Relaxed structures from a DFT study of SiH3 adsorbed on Ru(0001)

They can include metastable forms and reference structures, such as a clean host or a free molecule. Learned potentials proposed many of the starting structures, and made any amorphous part.

A slab (H3Ru64Si), relaxed in rev-vdW-DF2 with the first 32 atoms held:
68
Lattice="10.8425 0 0 -5.4212 9.3898 0 0 0 22.5" pbc="T T F"
Ru 0 1.565 6
Ru 2.711 1.565 6
Ru 5.421 1.565 6
Ru 8.132 1.565 6
Ru -1.355 3.912 6
Ru 1.355 3.912 6
Ru 4.066 3.912 6
Ru 6.777 3.912 6
Ru -2.711 6.26 6
Ru 0 6.26 6
Ru 2.711 6.26 6
Ru 5.421 6.26 6
Ru -4.066 8.607 6
Ru -1.355 8.607 6
Ru 1.355 8.607 6
Ru 4.066 8.607 6
Ru 1.355 0.783 8.138
Ru 4.066 0.783 8.138
Ru 6.777 0.783 8.138
Ru 9.487 0.783 8.138
Ru 0 3.13 8.138
Ru 2.711 3.13 8.138
Ru 5.421 3.13 8.138
Ru 8.132 3.13 8.138
Ru -1.355 5.477 8.138
Ru 1.355 5.477 8.138
Ru 4.066 5.477 8.138
Ru 6.777 5.477 8.138
Ru -2.711 7.825 8.138
Ru 0 7.825 8.138
Ru 2.711 7.825 8.138
Ru 5.421 7.825 8.138
Ru 4.086 8.596 10.246
Ru 0.012 1.563 10.27
Ru 2.721 1.563 10.274
Ru 5.426 1.563 10.278
Ru 8.136 1.56 10.263
Ru -1.351 3.905 10.264
Ru 1.357 3.911 10.284
Ru 4.072 3.905 10.274
Ru 6.788 3.905 10.277
Ru -2.706 6.257 10.267
Ru 0.009 6.259 10.264
Ru 2.719 6.25 10.27
Ru 5.42 6.254 10.255
Ru -4.061 8.612 10.255
Ru -1.343 8.601 10.277
Ru 1.362 8.606 10.263
Ru 1.383 0.789 12.331
Ru 4.069 0.772 12.33
Ru 6.741 0.803 12.327
Ru 0.012 3.149 12.332
Ru 2.71 3.131 12.333
Ru 5.432 3.132 12.33
Ru 8.121 3.142 12.332
Ru -1.354 5.477 12.328
Ru 1.345 5.458 12.332
Ru 4.074 5.45 12.331
Ru 6.775 5.484 12.329
Ru -2.717 7.823 12.329
Ru -0.016 7.828 12.332
Ru 9.485 0.859 12.413
Ru 2.644 7.789 12.412
Ru 5.501 7.778 12.373
H 9.363 1.049 14.083
H 2.421 7.8 14.084
Si 4.128 8.572 14.11
H 4.149 8.561 15.602

A slab (H3Ru64Si), relaxed in rev-vdW-DF2 with the first 32 atoms held:
68
Lattice="10.8425 0 0 -5.4212 9.3898 0 0 0 22.5" pbc="T T F"
Ru 0 1.565 6
Ru 2.711 1.565 6
Ru 5.421 1.565 6
Ru 8.132 1.565 6
Ru -1.355 3.912 6
Ru 1.355 3.912 6
Ru 4.066 3.912 6
Ru 6.777 3.912 6
Ru -2.711 6.26 6
Ru 0 6.26 6
Ru 2.711 6.26 6
Ru 5.421 6.26 6
Ru -4.066 8.607 6
Ru -1.355 8.607 6
Ru 1.355 8.607 6
Ru 4.066 8.607 6
Ru 1.355 0.783 8.138
Ru 4.066 0.783 8.138
Ru 6.777 0.783 8.138
Ru 9.487 0.783 8.138
Ru 0 3.13 8.138
Ru 2.711 3.13 8.138
Ru 5.421 3.13 8.138
Ru 8.132 3.13 8.138
Ru -1.355 5.477 8.138
Ru 1.355 5.477 8.138
Ru 4.066 5.477 8.138
Ru 6.777 5.477 8.138
Ru -2.711 7.825 8.138
Ru 0 7.825 8.138
Ru 2.711 7.825 8.138
Ru 5.421 7.825 8.138
Ru 2.729 1.57 10.232
Ru 0.011 1.566 10.259
Ru 5.432 1.556 10.279
Ru 8.124 1.566 10.253
Ru -1.347 3.902 10.272
Ru 1.358 3.901 10.273
Ru 4.07 3.912 10.278
Ru 6.787 3.911 10.282
Ru 5.425 6.242 10.253
Ru -2.709 6.259 10.271
Ru 0.003 6.254 10.268
Ru 2.72 6.26 10.272
Ru -4.053 8.603 10.258
Ru -1.357 8.602 10.274
Ru 1.367 8.602 10.274
Ru 4.063 8.599 10.262
Ru 4.063 0.774 12.326
Ru 6.755 0.781 12.332
Ru 2.707 3.128 12.328
Ru 5.424 3.126 12.332
Ru 8.124 3.145 12.329
Ru 0.009 3.156 12.343
Ru -1.361 5.472 12.332
Ru 1.354 5.473 12.329
Ru 4.055 5.45 12.332
Ru 6.79 5.461 12.328
Ru -2.682 7.813 12.341
Ru -0.004 7.823 12.33
Ru 2.667 7.793 12.335
Ru 1.391 0.798 12.355
Ru 9.442 0.797 12.398
Ru 5.414 7.772 12.399
Si 0.087 0.048 14.15
H 9.257 0.728 14.094
H 5.261 7.65 14.096
H 0.105 0.059 15.643
